Relaxed structures: Pt(001) on TiO2(110) (rutile structure)

The metal film is strained to fit the substrate, and the learned potential PET-MAD placed it. DFT then relaxed the substrate's upper half and the film's two nearest planes, with the rest of the film rigid.

The substrate's slab alone (60 O and 30 Ti atoms), relaxed in r2SCAN+rVV10:
90
Lattice="-6.4818 0 0 0 -14.7591 0 0 0 27.6125" pbc="T T F"
O -3.239 -14.75 5.5
O -3.239 -11.798 5.5
O -3.239 -8.846 5.5
O -3.239 -5.894 5.5
O -3.239 -2.942 5.5
O -5.279 -13.275 6.556
Ti -3.239 -13.268 6.579
O -1.199 -13.275 6.554
O -5.279 -10.323 6.556
Ti -3.239 -10.316 6.579
O -1.199 -10.323 6.554
O -5.279 -7.372 6.556
Ti -3.239 -7.364 6.579
O -1.199 -7.371 6.554
O -5.279 -4.42 6.556
Ti -3.239 -4.412 6.579
O -1.199 -4.42 6.554
O -5.279 -1.468 6.556
Ti -3.239 -1.46 6.579
O -1.199 -1.468 6.554
Ti -6.48 -14.757 6.844
Ti -6.48 -11.805 6.844
Ti -6.48 -8.854 6.844
Ti -6.48 -5.902 6.844
Ti -6.48 -2.95 6.844
O -3.239 -11.806 8.021
O -3.239 -8.854 8.021
O -3.239 -5.902 8.021
O -3.239 -2.95 8.021
O -3.239 0.001 8.021
O 0 -14.758 8.69
O 0 -11.806 8.69
O 0 -8.854 8.69
O 0 -5.902 8.69
O 0 -2.95 8.69
O -4.509 -13.283 9.963
O -1.972 -13.283 9.963
Ti 0 -13.283 9.963
Ti -3.241 -11.807 9.963
O -4.509 -10.331 9.963
O -1.972 -10.331 9.963
Ti 0 -10.331 9.963
Ti -3.241 -8.855 9.963
O -4.509 -7.38 9.963
O -1.972 -7.38 9.963
Ti 0 -7.38 9.963
Ti -3.241 -5.904 9.963
O -4.509 -4.428 9.963
O -1.972 -4.428 9.963
Ti 0 -4.428 9.963
Ti -3.241 -2.952 9.963
O -4.509 -1.476 9.963
O -1.972 -1.476 9.963
Ti 0 -1.476 9.963
Ti -3.241 0 9.963
O 0 -11.806 11.236
O 0 -8.854 11.236
O 0 -5.902 11.236
O 0 -2.95 11.236
O 0 0.001 11.236
O -3.24 -11.812 11.905
O -3.24 -8.861 11.905
O -3.24 -5.909 11.905
O -3.24 -2.957 11.905
O -3.24 -0.005 11.905
Ti -6.481 -14.755 13.083
Ti -6.481 -11.803 13.083
Ti -6.481 -8.852 13.083
Ti -6.481 -5.9 13.083
Ti -6.481 -2.948 13.083
Ti -3.24 -13.265 13.347
Ti -3.24 -10.313 13.347
Ti -3.24 -7.361 13.347
Ti -3.24 -4.409 13.347
Ti -3.24 -1.457 13.347
O -5.279 -13.28 13.37
O -1.2 -13.28 13.371
O -5.279 -10.328 13.37
O -1.2 -10.328 13.371
O -5.279 -7.376 13.37
O -1.2 -7.376 13.371
O -5.279 -4.425 13.37
O -1.2 -4.425 13.371
O -5.279 -1.473 13.37
O -1.2 -1.473 13.371
O -3.24 -14.752 14.428
O -3.24 -11.8 14.428
O -3.24 -8.849 14.428
O -3.24 -5.897 14.428
O -3.24 -2.945 14.428

The strained film alone (48 Pt atoms), relaxed in r2SCAN+rVV10:
48
Lattice="-6.4818 0 0 0 -14.7591 0 0 0 27.6125" pbc="T T F"
Pt -0.7 -14.188 16.875
Pt -4.481 -12.958 16.875
Pt -1.78 -11.728 16.875
Pt -5.561 -10.498 16.875
Pt -2.86 -9.268 16.875
Pt -0.16 -8.039 16.875
Pt -3.941 -6.809 16.875
Pt -1.24 -5.579 16.875
Pt -5.021 -4.349 16.875
Pt -2.32 -3.119 16.875
Pt -6.101 -1.889 16.875
Pt -3.4 -0.659 16.875
Pt -2.589 -13.572 18.718
Pt -6.37 -12.342 18.718
Pt -3.67 -11.112 18.718
Pt -0.969 -9.882 18.718
Pt -4.75 -8.652 18.718
Pt -2.049 -7.422 18.718
Pt -5.83 -6.192 18.718
Pt -3.129 -4.962 18.718
Pt -0.429 -3.732 18.718
Pt -4.21 -2.502 18.718
Pt -1.509 -1.272 18.718
Pt -5.29 -0.043 18.718
Pt -0.697 -14.185 20.583
Pt -4.478 -12.955 20.583
Pt -1.777 -11.725 20.583
Pt -5.558 -10.495 20.583
Pt -2.857 -9.265 20.583
Pt -0.157 -8.035 20.583
Pt -3.938 -6.805 20.583
Pt -1.237 -5.575 20.583
Pt -5.018 -4.345 20.583
Pt -2.317 -3.115 20.583
Pt -6.098 -1.885 20.583
Pt -3.398 -0.655 20.583
Pt -2.587 -13.57 22.546
Pt -6.369 -12.34 22.546
Pt -3.668 -11.11 22.546
Pt -0.967 -9.88 22.546
Pt -4.748 -8.65 22.546
Pt -2.047 -7.42 22.546
Pt -5.828 -6.19 22.546
Pt -3.128 -4.96 22.546
Pt -0.427 -3.73 22.546
Pt -4.208 -2.5 22.546
Pt -1.507 -1.27 22.546
Pt -5.288 -0.04 22.546
